Relaxed structures from a DFT study of the reaction Si-O + HF → Si-F + H-O of one molecule with one Si-O bond in amorphous Si2N2O

They can include metastable forms, forms that only their symmetry keeps from distorting, and reference structures, such as a clean host or a free molecule. Many lattices were held, and may come from another functional. Learned potentials proposed many of the starting structures, and made any amorphous part.

A cell of the film with the gas or its products, at a minimum along the reaction's path (1 F, 1 H, 44 N, 22 O and 44 Si atoms), relaxed in r2SCAN+rVV10:
112
Lattice="10.8818 0.0427 0.0285 0.0427 10.5321 -0.1121 0.0285 -0.1121 10.9284" pbc="T T T"
Si 1.602 7.907 -0.061
Si 2.836 0.193 0.07
Si 0.689 2.424 0.281
N 9.222 5.299 0.254
Si 7.155 0.127 0.611
Si 8.862 3.576 0.555
Si 2.284 5.054 0.637
Si 5.197 6.073 0.806
N 6.853 6.478 1.296
N 4.693 7.688 1.302
N 3.881 5.076 1.375
O 6.737 9.472 1.449
O 7.217 1.435 1.534
Si 8.549 6.313 1.528
N 9.36 7.914 1.485
N 3.474 0.041 1.615
N 1.848 7.963 1.617
Si 3.404 8.774 1.729
N 0.854 2.479 1.897
O 1.272 5.439 1.854
Si 6.273 7.993 1.902
N 8.957 3.052 2.265
Si 1.451 6.782 2.762
O 0.129 9.707 2.928
Si 7.725 2.024 2.951
Si 10.564 2.885 2.991
Si 10.061 8.438 3.032
Si 3.775 5.255 3.134
O 8.783 5.768 3.08
Si 3.388 0.281 3.33
N 3.642 9.147 3.425
N 6.671 7.991 3.539
N 5.356 5.406 3.721
N 2.857 6.6 3.686
N 10.919 7.103 3.711
N 2.923 3.992 3.845
N 7.252 0.515 3.93
O 1.951 0.753 3.861
O 10.34 1.607 4.071
N 6.731 2.894 4.065
N 10.876 4.254 4.074
O 8.994 8.913 4.143
Si 0.452 0.284 4.193
Si 9.97 5.711 4.231
Si 7.457 9.38 4.202
N 4.373 1.348 4.285
Si 6.076 6.744 4.612
Si 3.471 7.935 4.564
Si 6.05 1.445 4.727
Si 6.042 4.271 4.815
Si 3.544 2.782 4.875
Si 1.494 4.218 4.886
N 4.903 7.598 5.414
N 6.898 5.551 5.603
N 2.048 2.821 5.709
O 6.93 9.296 5.715
N 0.502 10.243 5.745
N 4.869 3.445 5.857
O 1.259 5.443 5.993
N 9.527 5.837 5.991
N 2.67 8.304 6.019
O 9.18 1.187 6.422
O 8.017 3.473 6.52
N 6.318 1.274 6.601
Si 8.12 5.111 6.703
Si 1.31 8.993 6.668
Si 0.069 6.131 6.898
Si 4.104 7.831 6.899
Si 6.328 10.017 6.997
Si 10.617 0.772 7.066
Si 7.961 1.987 7.086
F 3.938 6.16 7.124
O 0.317 7.737 7.076
Si 5.043 2.507 7.281
Si 2.086 2.63 7.36
N 4.73 9.556 7.371
N 3.548 1.672 7.553
O 0.635 1.954 7.669
O 6.401 7.232 7.962
O 2.185 4.073 8.115
N 7.589 9.65 8.12
N 1.951 9.819 8.098
Si 3.496 0.047 8.228
N 10.284 10.47 8.409
N 7.979 5.148 8.489
N 10.759 5.509 8.581
N 8.081 1.669 8.739
N 5.814 3.131 8.676
O 3.888 7.64 8.793
Si 7.44 8.178 8.903
Si 8.668 0.102 9.079
H 3.19 6.975 9.133
Si 1.337 4.847 9.281
Si 5.386 7.147 9.272
Si 6.636 4.503 9.435
Si 0.755 10.102 9.353
Si 9.263 5.79 9.498
N 8.809 7.474 9.645
Si 6.774 2.124 9.738
O 3.863 0.419 9.778
N 5.451 5.643 10.018
O 6.218 8.32 10.039
N 2.077 6.198 10.237
N 0.291 8.672 10.285
O 6.275 0.715 10.364
N 1.333 0.771 10.555
N 1.54 3.756 10.595
O 2.828 8.929 10.64
N 8.677 10.049 10.618
O 10.019 2.576 10.68
N 7.295 3.446 10.701
Si 9.547 8.537 10.835

A cell of the film after the reaction (1 F, 1 H, 44 N, 22 O and 44 Si atoms), relaxed in r2SCAN+rVV10:
112
Lattice="10.8818 0.0427 0.0285 0.0427 10.5321 -0.1121 0.0285 -0.1121 10.9284" pbc="T T T"
Si 1.586 7.86 -0.073
Si 2.835 0.176 0.062
Si 0.691 2.415 0.285
N 9.227 5.298 0.251
Si 7.162 0.132 0.605
Si 8.869 3.575 0.55
Si 2.258 5.036 0.655
Si 5.19 6.073 0.787
N 6.851 6.474 1.287
N 4.691 7.682 1.328
N 3.874 5.08 1.374
O 6.732 9.466 1.425
O 7.222 1.436 1.53
Si 8.549 6.312 1.522
N 9.359 7.916 1.482
N 3.497 10.502 1.496
N 1.868 7.974 1.601
Si 3.423 8.73 1.829
N 0.854 2.475 1.902
O 1.274 5.423 1.898
Si 6.283 7.989 1.896
N 8.959 3.058 2.263
Si 1.453 6.792 2.758
Si 7.729 2.031 2.945
O 0.135 9.71 2.92
Si 10.563 2.889 2.994
Si 10.06 8.444 3.025
Si 3.777 5.267 3.127
O 8.786 5.777 3.078
Si 3.379 0.287 3.332
N 6.666 8.004 3.539
N 3.626 9.16 3.489
N 5.356 5.423 3.721
N 2.864 6.621 3.679
N 0.041 7.072 3.679
O 1.945 0.773 3.846
N 2.921 4.011 3.846
N 7.248 0.523 3.922
O 10.334 1.608 4.07
N 6.732 2.905 4.052
N 10.869 4.256 4.08
O 8.995 8.927 4.133
Si 0.45 0.288 4.187
Si 9.97 5.72 4.231
Si 7.458 9.39 4.2
N 4.371 1.366 4.266
Si 6.077 6.755 4.619
Si 3.467 7.921 4.608
Si 6.05 1.459 4.718
Si 6.05 4.284 4.803
Si 3.544 2.8 4.869
Si 1.491 4.23 4.884
N 4.904 7.597 5.436
N 6.911 5.556 5.591
N 2.049 2.835 5.707
O 6.952 9.307 5.719
N 0.518 10.245 5.739
N 4.874 3.46 5.845
O 1.266 5.461 5.989
N 9.533 5.851 5.99
N 2.672 8.253 6.069
O 9.194 1.188 6.419
O 8.042 3.483 6.51
N 6.333 1.298 6.585
Si 8.128 5.122 6.701
Si 1.312 8.99 6.674
Si 0.072 6.14 6.903
Si 4.139 7.887 6.941
Si 6.341 10.048 6.989
Si 10.631 0.776 7.064
Si 7.978 2 7.077
O 0.302 7.752 7.079
Si 5.056 2.531 7.271
F 4.208 6.194 7.284
N 4.726 9.641 7.304
Si 2.082 2.666 7.361
N 3.55 1.722 7.561
O 0.642 1.963 7.671
O 6.431 7.232 7.925
O 2.181 4.106 8.113
N 7.566 9.655 8.144
N 1.956 9.849 8.083
Si 3.495 0.103 8.195
N 10.288 10.468 8.403
N 7.983 5.147 8.487
N 10.758 5.516 8.581
N 8.092 1.669 8.73
N 5.831 3.131 8.667
O 3.909 7.762 8.761
Si 7.408 8.173 8.92
Si 8.67 0.098 9.074
Si 5.344 7.074 9.177
Si 1.339 4.861 9.3
Si 6.644 4.499 9.434
Si 0.755 10.094 9.35
Si 9.264 5.797 9.495
H 3.485 8.434 9.483
N 8.796 7.479 9.648
Si 6.786 2.123 9.728
O 3.866 0.395 9.769
N 5.436 5.615 10.004
O 6.164 8.244 10.022
N 2.001 6.159 10.312
N 0.291 8.663 10.283
O 6.277 0.72 10.361
O 2.809 8.899 10.499
N 1.335 0.751 10.567
N 1.547 3.727 10.594
N 8.683 10.053 10.616
O 10.021 2.562 10.684
N 7.303 3.441 10.697
Si 9.543 8.536 10.83

A cell of the film with the gas or its products, at a minimum along the reaction's path (1 F, 1 H, 44 N, 22 O and 44 Si atoms), relaxed in r2SCAN+rVV10:
112
Lattice="11.0211 -0.1372 0.0608 -0.1372 10.9211 0.0347 0.0607 0.0347 10.7902" pbc="T T T"
N 10.388 7.359 0.246
Si 1.81 1.745 0.295
N 6.661 2.114 0.435
Si 2.372 8.039 0.417
Si 9.285 6.132 0.763
O 5.923 6.97 0.794
N 3.089 0.738 0.899
Si 5.681 3.517 0.902
N 9.821 4.425 0.937
N 3.157 6.564 0.956
Si 6.35 0.55 1.157
O 9.906 9.859 1.209
O 1.276 2.867 1.315
Si 10.717 8.48 1.473
N 1.421 8.786 1.578
Si 0.102 3.85 1.816
O 7.652 0.07 2.007
N 4.575 2.781 2.045
N 6.102 4.739 2.17
O 1.016 5.152 2.184
Si 6.608 6.407 2.173
N 8.322 6.735 2.15
O 5.209 0.185 2.251
Si 3.956 1.224 2.312
Si 2.47 5.852 2.411
O 0.809 0.676 2.828
N 10.587 7.892 3.038
N 10.32 2.798 3.129
Si 4.86 4.046 3.155
O 3.522 4.919 3.19
Si 1.261 8.38 3.25
O 5.998 7.224 3.469
Si 7.657 0.036 3.655
N 2.085 6.955 3.696
Si 9.333 6.959 3.659
Si 10.648 1.232 3.842
N 3.487 0.886 3.946
O 7.808 3.237 3.935
O 9.646 5.364 3.855
Si 1.839 0.433 4.117
Si 9.306 3.794 4.062
N 9.306 0.156 4.228
N 1.564 9.636 4.343
N 6.419 1.024 4.39
N 7.333 9.396 4.45
O 5.296 3.539 4.629
Si 6.043 8.29 4.71
Si 4.912 0.238 4.875
Si 6.654 2.661 4.91
N 4.694 9.398 4.934
N 0.783 1.414 5.111
F 7.417 5.666 5.203
Si 1.91 6.429 5.343
N 9.263 7.847 5.271
Si 8.822 9.564 5.271
O 9.74 3.545 5.592
O 2.68 5.056 5.74
N 0.264 6.268 5.94
H 8.028 5.625 5.977
Si 1.679 9.277 5.986
N 5.563 7.396 6.225
N 2.553 7.798 6.182
Si 4.175 8.369 6.243
Si 10.439 4.676 6.549
Si 10.424 7.532 6.54
N 4.964 0.673 6.571
N 6.996 2.749 6.59
O 2.4 10.615 6.554
Si 0.896 2.091 6.68
N 0.206 9.188 6.739
O 8.909 10.068 6.839
N 0.675 3.827 7.033
Si 2.377 4.104 7.046
N 2.57 2.365 7.15
N 8.844 5.136 7.299
Si 5.946 1.716 7.506
Si 3.704 10.719 7.544
Si 7.519 4.015 7.659
Si 10.309 10.234 7.706
N 10.888 1.024 7.774
Si 5.93 6.758 7.823
N 4.116 9.121 7.778
N 6.148 5.059 7.895
O 3.324 4.745 8.212
N 10.146 7.18 8.215
O 7.398 7.381 8.211
N 4.918 2.691 8.489
Si 8.681 6.429 8.515
O 6.882 0.92 8.57
Si 3.327 2.095 8.664
Si 4.845 4.358 8.775
N 3.524 0.437 9.02
N 4.661 6.929 9.123
Si 3.489 8.222 9.06
N 8.032 3.291 9.159
Si 10.576 1.73 9.332
N 10.386 9.585 9.314
Si 0.024 8.089 9.406
O 10.579 3.341 9.482
N 1.759 7.882 9.541
Si 7.635 1.752 9.753
O 2.518 2.727 9.906
N 8.628 5.711 10.045
N 9.138 0.98 10.052
Si 9.26 4.105 10.125
N 0.54 1.02 10.41
N 5.056 4.603 10.482
N 3.674 9.047 10.576
Si 3.928 10.707 10.576
Si 10.119 10.689 10.616
O 5.587 10.754 10.712
Si 4.735 6.289 10.8

A cell of the film with the gas or its products, at a minimum along the reaction's path (1 F, 1 H, 44 N, 22 O and 44 Si atoms), relaxed in r2SCAN+rVV10:
112
Lattice="11.0211 -0.1372 0.0608 -0.1372 10.9211 0.0347 0.0607 0.0347 10.7902" pbc="T T T"
N 10.408 7.363 0.249
Si 1.82 1.75 0.3
N 6.668 2.117 0.437
Si 2.383 8.044 0.418
Si 9.296 6.139 0.767
O 5.925 6.973 0.802
N 3.1 0.736 0.902
Si 5.692 3.518 0.902
N 9.827 4.432 0.936
N 3.16 6.563 0.959
Si 6.365 0.557 1.158
O 9.921 9.861 1.213
O 1.286 2.881 1.314
Si 10.73 8.482 1.478
N 1.434 8.789 1.583
Si 0.104 3.858 1.817
O 7.673 0.094 2.008
N 4.581 2.779 2.038
N 6.104 4.743 2.177
O 1.01 5.164 2.201
Si 6.621 6.41 2.173
N 8.331 6.751 2.151
O 5.226 0.183 2.253
Si 3.97 1.22 2.312
Si 2.471 5.854 2.416
O 0.823 0.691 2.833
N 10.601 7.887 3.045
N 10.334 2.821 3.145
Si 4.858 4.038 3.151
O 3.523 4.916 3.188
Si 1.275 8.382 3.255
O 6.013 7.254 3.465
Si 7.681 0.072 3.654
N 2.1 6.958 3.702
Si 9.33 6.976 3.672
N 3.502 0.884 3.948
Si 10.669 1.255 3.852
O 7.812 3.223 3.931
O 9.56 5.381 3.918
Si 1.851 0.436 4.12
Si 9.301 3.796 4.09
N 9.325 0.181 4.234
N 1.584 9.639 4.346
N 6.428 1.033 4.392
N 7.356 9.431 4.439
O 5.274 3.514 4.625
Si 6.065 8.35 4.675
Si 4.924 0.253 4.882
Si 6.654 2.671 4.914
N 4.711 9.402 4.949
N 0.804 1.417 5.119
F 7.077 5.482 5.187
Si 1.908 6.424 5.348
N 9.248 7.861 5.274
Si 8.84 9.587 5.273
H 6.333 6.014 5.532
O 9.746 3.528 5.611
O 2.697 5.062 5.742
N 0.265 6.271 5.935
Si 1.692 9.274 5.99
N 5.596 7.337 6.194
N 2.567 7.792 6.184
Si 4.192 8.337 6.233
Si 10.418 7.53 6.538
N 4.986 0.673 6.576
N 7.003 2.763 6.589
Si 10.428 4.678 6.568
O 2.429 10.596 6.57
Si 0.909 2.102 6.686
N 0.208 9.193 6.724
O 8.919 10.085 6.843
N 0.691 3.835 7.027
Si 2.39 4.106 7.049
N 2.585 2.365 7.153
N 8.915 5.106 7.378
Si 5.967 1.726 7.51
Si 3.742 10.701 7.546
Si 7.556 4.041 7.637
Si 10.324 10.241 7.707
N 10.903 1.03 7.779
N 4.171 9.097 7.769
N 6.163 5.07 7.9
Si 5.958 6.768 7.877
O 3.343 4.75 8.211
N 10.162 7.2 8.218
O 7.425 7.391 8.224
N 4.932 2.691 8.492
Si 8.71 6.419 8.516
O 6.897 0.922 8.572
Si 3.344 2.085 8.662
Si 4.862 4.355 8.777
N 3.551 0.425 9.018
N 4.677 6.932 9.139
Si 3.507 8.225 9.063
N 8.028 3.3 9.161
Si 10.586 1.738 9.337
N 10.406 9.595 9.317
Si 0.037 8.099 9.408
O 10.588 3.347 9.488
N 1.777 7.893 9.538
Si 7.647 1.762 9.754
O 2.539 2.717 9.907
N 9.148 0.985 10.056
Si 9.262 4.12 10.113
N 8.627 5.729 10.06
N 0.55 1.028 10.416
N 5.065 4.604 10.485
N 3.692 9.047 10.58
Si 3.945 10.707 10.581
Si 10.131 10.695 10.62
O 5.605 10.753 10.717
Si 4.74 6.283 10.813

A cell of the film after the reaction (1 F, 1 H, 44 N, 22 O and 44 Si atoms), relaxed in r2SCAN+rVV10:
112
Lattice="11.0211 -0.1372 0.0608 -0.1372 10.9211 0.0347 0.0607 0.0347 10.7902" pbc="T T T"
Si 1.788 1.791 0.301
N 10.377 7.406 0.262
N 6.636 2.134 0.439
Si 2.373 8.074 0.426
Si 9.293 6.158 0.779
O 5.948 6.981 0.826
N 3.06 0.771 0.906
Si 5.668 3.538 0.901
N 9.82 4.456 0.937
N 3.183 6.618 0.97
Si 6.329 0.573 1.164
O 9.909 9.917 1.203
O 1.215 2.871 1.338
Si 10.71 8.536 1.482
N 1.419 8.823 1.583
Si 0.083 3.9 1.868
O 7.625 0.09 2.017
N 4.547 2.818 2.048
O 1.071 5.181 2.11
O 5.176 0.217 2.246
N 6.129 4.734 2.171
Si 6.636 6.403 2.203
N 8.35 6.715 2.194
Si 3.927 1.258 2.318
Si 2.489 5.894 2.413
O 0.74 0.734 2.832
N 10.573 7.983 3.055
N 10.277 2.93 3.205
Si 4.87 4.076 3.156
O 3.563 4.994 3.209
Si 1.251 8.421 3.255
O 6.024 7.2 3.51
Si 7.632 0.066 3.666
N 2.054 6.982 3.701
Si 9.387 6.962 3.68
Si 10.588 1.329 3.845
O 7.867 2.864 3.841
O 9.93 5.405 3.813
N 3.444 0.911 3.948
Si 9.07 3.988 4.012
Si 1.783 0.474 4.101
N 9.276 0.198 4.249
N 1.556 9.677 4.347
N 6.349 0.983 4.412
N 7.322 9.413 4.445
O 5.324 3.56 4.624
F 7.805 5.047 4.618
Si 6.041 8.309 4.714
Si 4.854 0.235 4.884
Si 6.636 2.615 4.866
N 4.67 9.399 4.934
N 0.748 1.45 5.112
Si 1.89 6.461 5.348
N 9.241 7.851 5.281
Si 8.809 9.583 5.262
O 9.607 3.543 5.609
O 2.661 5.086 5.737
N 0.254 6.309 5.986
Si 1.665 9.312 5.989
H 8.918 2.995 6.078
N 5.566 7.409 6.227
N 2.535 7.827 6.188
Si 4.164 8.377 6.248
N 4.939 0.703 6.578
N 7.056 2.77 6.564
Si 10.409 4.759 6.608
Si 10.395 7.573 6.558
O 2.382 10.642 6.581
Si 0.881 2.105 6.675
N 0.184 9.228 6.73
O 8.882 10.078 6.84
N 0.636 3.847 6.958
Si 2.348 4.133 7.039
N 2.535 2.399 7.174
N 8.876 5.129 7.383
Si 5.948 1.744 7.494
Si 3.694 10.742 7.56
Si 7.495 4.084 7.669
Si 10.282 10.264 7.703
N 10.834 1.068 7.756
Si 5.934 6.796 7.829
N 4.112 9.142 7.78
N 6.118 5.095 7.876
O 3.293 4.778 8.209
N 10.137 7.225 8.233
O 7.399 7.405 8.226
N 4.912 2.737 8.455
Si 8.682 6.454 8.535
O 6.876 0.955 8.567
Si 3.323 2.13 8.674
Si 4.821 4.401 8.774
N 3.521 0.475 9.031
N 4.667 6.961 9.136
Si 3.486 8.25 9.07
N 7.994 3.332 9.171
Si 10.553 1.776 9.324
N 10.379 9.626 9.313
Si 0.017 8.129 9.422
O 10.557 3.387 9.453
N 1.754 7.912 9.552
Si 7.615 1.79 9.762
O 2.538 2.772 9.93
N 9.125 1.026 10.056
Si 9.244 4.146 10.126
N 8.611 5.755 10.072
N 0.539 1.065 10.373
N 5.05 4.636 10.482
N 3.667 9.084 10.578
Si 3.912 10.744 10.589
Si 10.117 10.737 10.608
O 5.574 10.783 10.713
Si 4.753 6.326 10.816
